Relaxed structures from a DFT study of RuO(chd) adsorbed on Ru(10-15)

They can include metastable forms and reference structures, such as a clean host or a free molecule. Learned potentials proposed many of the starting structures, and made any amorphous part.

A slab (C6H8ORu81), relaxed in rev-vdW-DF2 with the first 40 atoms held:
96
Lattice="12.5651 0 0 -1.1695 10.7792 0 0 0 25" pbc="T T F"
Ru 6.883 0.747 6
Ru 6.591 3.442 6
Ru 6.299 6.136 6
Ru 6.006 8.831 6
Ru 0.308 0.034 6.134
Ru 0.016 2.728 6.134
Ru -0.276 5.423 6.134
Ru -0.569 8.118 6.134
Ru 4.544 1.856 6.803
Ru 4.252 4.551 6.803
Ru 3.96 7.246 6.803
Ru 3.667 9.941 6.803
Ru 10.535 1.143 6.937
Ru 10.242 3.838 6.937
Ru 9.95 6.533 6.937
Ru 9.657 9.227 6.937
Ru 2.498 0.271 7.607
Ru 2.205 2.966 7.607
Ru 1.913 5.661 7.607
Ru 1.621 8.355 7.607
Ru 8.196 2.252 7.741
Ru 7.903 4.947 7.741
Ru 7.611 7.642 7.741
Ru 7.318 10.337 7.741
Ru 0.159 1.381 8.411
Ru -0.134 4.075 8.411
Ru -0.426 6.77 8.411
Ru -0.718 9.465 8.411
Ru 6.149 0.667 8.544
Ru 5.857 3.362 8.544
Ru 5.564 6.057 8.544
Ru 5.272 8.752 8.544
Ru 10.385 2.49 9.214
Ru 10.092 5.185 9.214
Ru 9.8 7.88 9.214
Ru 9.508 10.574 9.214
Ru 3.81 1.777 9.348
Ru 3.518 4.471 9.348
Ru 3.225 7.166 9.348
Ru 2.933 9.861 9.348
Ru 8.347 0.899 10.015
Ru 8.041 3.599 10.039
Ru 7.748 6.295 10.004
Ru 7.472 8.992 10.006
Ru 1.769 0.185 10.113
Ru 1.469 2.883 10.123
Ru 1.172 5.579 10.118
Ru 0.891 8.273 10.117
Ru 6.012 2.025 10.792
Ru 5.715 4.706 10.795
Ru 5.417 7.413 10.795
Ru 5.119 10.098 10.796
Ru 11.976 1.286 10.926
Ru 11.695 3.996 10.93
Ru 11.385 6.691 10.927
Ru 11.084 9.38 10.946
Ru 3.92 0.425 11.635
Ru 3.62 3.113 11.623
Ru 3.32 5.828 11.64
Ru 3.043 8.508 11.646
Ru 9.643 2.341 11.737
Ru 9.334 5.17 11.738
Ru 9.038 7.789 11.733
Ru 8.753 10.492 11.732
Ru 1.602 1.514 12.319
Ru 1.332 4.237 12.312
Ru 0.998 6.936 12.329
Ru 0.681 9.611 12.329
Ru 7.542 0.785 12.479
Ru 6.951 6.255 12.465
Ru 6.672 8.904 12.472
Ru 7.254 3.548 12.624
Ru 11.838 2.677 13.139
Ru 11.314 8.025 13.088
Ru 11.03 10.752 13.088
Ru 4.941 4.675 13.225
Ru 11.546 5.279 13.168
Ru 4.716 7.337 13.226
Ru 4.422 9.996 13.225
Ru 5.26 1.89 13.27
Ru 9.665 3.699 13.818
H 8.32 1.112 14.59
O 11.474 3.935 14.712
C 6.21 3.525 14.831
C 7.601 3.948 14.994
H 5.503 4.398 15.074
H 7.721 5.022 15.175
C 5.78 2.213 15.299
C 8.598 3.053 15.537
C 8.226 1.585 15.603
H 4.76 2.202 15.719
H 6.52 0.315 16.034
C 6.782 1.386 16.083
H 8.936 1.032 16.234
H 9.202 3.437 16.37
H 6.715 1.679 17.15

A slab (C6H8ORu81), relaxed in rev-vdW-DF2 with the first 40 atoms held:
96
Lattice="12.5651 0 0 -1.1695 10.7792 0 0 0 25" pbc="T T F"
Ru 6.883 0.747 6
Ru 6.591 3.442 6
Ru 6.299 6.136 6
Ru 6.006 8.831 6
Ru 0.308 0.034 6.134
Ru 0.016 2.728 6.134
Ru -0.276 5.423 6.134
Ru -0.569 8.118 6.134
Ru 4.544 1.856 6.803
Ru 4.252 4.551 6.803
Ru 3.96 7.246 6.803
Ru 3.667 9.941 6.803
Ru 10.535 1.143 6.937
Ru 10.242 3.838 6.937
Ru 9.95 6.533 6.937
Ru 9.657 9.227 6.937
Ru 2.498 0.271 7.607
Ru 2.205 2.966 7.607
Ru 1.913 5.661 7.607
Ru 1.621 8.355 7.607
Ru 8.196 2.252 7.741
Ru 7.903 4.947 7.741
Ru 7.611 7.642 7.741
Ru 7.318 10.337 7.741
Ru 0.159 1.381 8.411
Ru -0.134 4.075 8.411
Ru -0.426 6.77 8.411
Ru -0.718 9.465 8.411
Ru 6.149 0.667 8.544
Ru 5.857 3.362 8.544
Ru 5.564 6.057 8.544
Ru 5.272 8.752 8.544
Ru 10.385 2.49 9.214
Ru 10.092 5.185 9.214
Ru 9.8 7.88 9.214
Ru 9.508 10.574 9.214
Ru 3.81 1.777 9.348
Ru 3.518 4.471 9.348
Ru 3.225 7.166 9.348
Ru 2.933 9.861 9.348
Ru 8.346 0.908 10.01
Ru 8.057 3.601 10.012
Ru 7.766 6.293 10.008
Ru 7.469 8.99 10.017
Ru 1.764 0.195 10.108
Ru 1.475 2.886 10.112
Ru 1.178 5.574 10.103
Ru 0.883 8.277 10.117
Ru 6.006 2.013 10.79
Ru 5.715 4.713 10.79
Ru 5.407 7.398 10.822
Ru 5.112 10.104 10.819
Ru 11.967 1.304 10.928
Ru 11.676 3.993 10.937
Ru 11.394 6.7 10.938
Ru 11.092 9.38 10.933
Ru 3.92 0.429 11.644
Ru 3.632 3.12 11.65
Ru 3.34 5.808 11.639
Ru 3.068 8.514 11.594
Ru 9.631 2.41 11.744
Ru 9.34 5.105 11.739
Ru 9.025 7.795 11.747
Ru 8.741 10.494 11.744
Ru 1.572 1.526 12.319
Ru 1.284 4.231 12.317
Ru 1.029 6.873 12.346
Ru 0.705 9.679 12.351
Ru 7.548 0.815 12.481
Ru 7.25 3.511 12.475
Ru 6.976 6.208 12.478
Ru 6.723 8.909 12.462
Ru 11.901 2.648 13.081
Ru 11.589 5.322 13.082
Ru 11.316 8.032 13.129
Ru 10.992 10.774 13.069
Ru 5.321 1.925 13.221
Ru 5.027 4.648 13.219
Ru 4.7 7.237 13.3
Ru 4.382 10.1 13.302
Ru 2.186 8.376 14.153
O 4.141 8.617 14.574
H 11.15 8.404 15.015
H 1.413 5.423 15.144
C -0.331 7.973 15.063
H 11.653 5.863 15.268
H 0.292 10.039 15.532
C 0.586 8.987 15.557
C -0.28 6.633 15.781
C 1.147 6.11 15.969
C 2.153 7.226 16.04
C 1.765 8.581 16.251
H 3.162 6.943 16.352
H 2.406 9.31 16.748
H 11.796 6.763 16.766
H 1.204 5.507 16.895

A slab (C6H8ORu81), relaxed in rev-vdW-DF2 with the first 40 atoms held:
96
Lattice="12.5651 0 0 -1.1695 10.7792 0 0 0 25" pbc="T T F"
Ru 6.883 0.747 6
Ru 6.591 3.442 6
Ru 6.299 6.136 6
Ru 6.006 8.831 6
Ru 0.308 0.034 6.134
Ru 0.016 2.728 6.134
Ru -0.276 5.423 6.134
Ru -0.569 8.118 6.134
Ru 4.544 1.856 6.803
Ru 4.252 4.551 6.803
Ru 3.96 7.246 6.803
Ru 3.667 9.941 6.803
Ru 10.535 1.143 6.937
Ru 10.242 3.838 6.937
Ru 9.95 6.533 6.937
Ru 9.657 9.227 6.937
Ru 2.498 0.271 7.607
Ru 2.205 2.966 7.607
Ru 1.913 5.661 7.607
Ru 1.621 8.355 7.607
Ru 8.196 2.252 7.741
Ru 7.903 4.947 7.741
Ru 7.611 7.642 7.741
Ru 7.318 10.337 7.741
Ru 0.159 1.381 8.411
Ru -0.134 4.075 8.411
Ru -0.426 6.77 8.411
Ru -0.718 9.465 8.411
Ru 6.149 0.667 8.544
Ru 5.857 3.362 8.544
Ru 5.564 6.057 8.544
Ru 5.272 8.752 8.544
Ru 10.385 2.49 9.214
Ru 10.092 5.185 9.214
Ru 9.8 7.88 9.214
Ru 9.508 10.574 9.214
Ru 3.81 1.777 9.348
Ru 3.518 4.471 9.348
Ru 3.225 7.166 9.348
Ru 2.933 9.861 9.348
Ru 8.35 0.905 10.011
Ru 8.055 3.605 10.008
Ru 7.769 6.298 10.004
Ru 7.471 8.988 10.037
Ru 1.767 0.2 10.106
Ru 1.473 2.883 10.116
Ru 1.191 5.573 10.114
Ru 0.889 8.261 10.111
Ru 6.004 2.013 10.799
Ru 5.717 4.716 10.79
Ru 5.416 7.4 10.799
Ru 5.114 10.105 10.799
Ru 11.962 1.29 10.925
Ru 11.682 3.994 10.923
Ru 11.371 6.694 10.932
Ru 11.085 9.377 10.934
Ru 3.919 0.453 11.606
Ru 3.338 5.807 11.649
Ru 3.091 8.512 11.597
Ru 3.643 3.121 11.655
Ru 8.743 10.499 11.747
Ru 9.616 2.406 11.754
Ru 9.338 5.104 11.75
Ru 9.031 7.807 11.78
Ru 1.557 1.53 12.321
Ru 1.287 4.219 12.318
Ru 0.717 9.676 12.31
Ru 1.001 6.861 12.408
Ru 7.602 0.843 12.453
Ru 7.252 3.516 12.476
Ru 7.005 6.199 12.472
Ru 6.656 8.893 12.489
Ru 11.879 2.642 13.065
Ru 11.555 5.283 13.075
Ru 11.37 8.069 13.12
Ru 11.011 10.742 13.073
Ru 5.035 4.667 13.216
Ru 4.671 7.328 13.246
Ru 5.319 1.982 13.271
Ru 4.326 10.015 13.302
Ru 2.325 8.366 14.03
O 0.463 7.553 14.255
H 2.325 0.301 14.735
C 5.373 0.658 15.161
H 3.727 2.113 15.179
H 6.223 1.351 15.331
C 4.551 10.059 15.433
C 2.887 0.183 15.684
C 4.047 1.184 15.703
H 5.586 9.811 15.688
C 3.503 9.131 15.841
C 2.138 9.518 15.869
H 3.819 8.212 16.345
H 2.167 0.452 16.475
H 1.457 8.889 16.452
H 4.255 1.507 16.742

A slab (C6H8ORu81), relaxed in rev-vdW-DF2 with the first 40 atoms held:
96
Lattice="12.5651 0 0 -1.1695 10.7792 0 0 0 25" pbc="T T F"
Ru 6.883 0.747 6
Ru 6.591 3.442 6
Ru 6.299 6.136 6
Ru 6.006 8.831 6
Ru 0.308 0.034 6.134
Ru 0.016 2.728 6.134
Ru -0.276 5.423 6.134
Ru -0.569 8.118 6.134
Ru 4.544 1.856 6.803
Ru 4.252 4.551 6.803
Ru 3.96 7.246 6.803
Ru 3.667 9.941 6.803
Ru 10.535 1.143 6.937
Ru 10.242 3.838 6.937
Ru 9.95 6.533 6.937
Ru 9.657 9.227 6.937
Ru 2.498 0.271 7.607
Ru 2.205 2.966 7.607
Ru 1.913 5.661 7.607
Ru 1.621 8.355 7.607
Ru 8.196 2.252 7.741
Ru 7.903 4.947 7.741
Ru 7.611 7.642 7.741
Ru 7.318 10.337 7.741
Ru 0.159 1.381 8.411
Ru -0.134 4.075 8.411
Ru -0.426 6.77 8.411
Ru -0.718 9.465 8.411
Ru 6.149 0.667 8.544
Ru 5.857 3.362 8.544
Ru 5.564 6.057 8.544
Ru 5.272 8.752 8.544
Ru 10.385 2.49 9.214
Ru 10.092 5.185 9.214
Ru 9.8 7.88 9.214
Ru 9.508 10.574 9.214
Ru 3.81 1.777 9.348
Ru 3.518 4.471 9.348
Ru 3.225 7.166 9.348
Ru 2.933 9.861 9.348
Ru 8.35 0.906 10.004
Ru 8.056 3.601 10.012
Ru 7.763 6.294 10.005
Ru 7.468 8.99 10.014
Ru 1.758 0.195 10.102
Ru 1.476 2.887 10.115
Ru 1.178 5.579 10.113
Ru 0.884 8.278 10.124
Ru 6.006 2.011 10.789
Ru 5.713 4.715 10.789
Ru 5.407 7.398 10.818
Ru 5.114 10.104 10.819
Ru 11.969 1.301 10.933
Ru 11.674 3.994 10.933
Ru 11.391 6.68 10.924
Ru 11.099 9.385 10.926
Ru 3.918 0.43 11.647
Ru 3.635 3.119 11.65
Ru 3.333 5.811 11.649
Ru 3.055 8.514 11.621
Ru 9.632 2.407 11.741
Ru 9.341 5.102 11.742
Ru 8.748 10.492 11.745
Ru 9.031 7.794 11.756
Ru 1.576 1.536 12.318
Ru 1.284 4.231 12.322
Ru 0.695 9.645 12.349
Ru 1.002 6.915 12.362
Ru 7.572 0.832 12.47
Ru 7.248 3.513 12.474
Ru 6.983 6.208 12.473
Ru 6.729 8.909 12.457
Ru 11.901 2.663 13.081
Ru 11.59 5.319 13.072
Ru 11.244 8.024 13.066
Ru 10.999 10.752 13.078
Ru 5.329 1.918 13.219
Ru 5.029 4.65 13.22
Ru 4.728 7.23 13.295
Ru 4.411 10.108 13.293
Ru 2.23 8.492 14.202
O 4.273 8.63 14.555
H 11.256 7.893 15.085
H -0.843 10.217 15.117
H 0.645 6.301 15.321
H 2.671 0.228 15.413
C 0.787 7.369 15.516
C 1.251 9.958 15.593
C -0.475 8.156 15.806
C -0.207 9.663 15.854
C 1.979 7.743 16.213
C 2.22 9.149 16.258
H 2.72 7.024 16.567
H 3.174 9.541 16.614
H 11.653 7.803 16.76
H -0.489 10.085 16.837
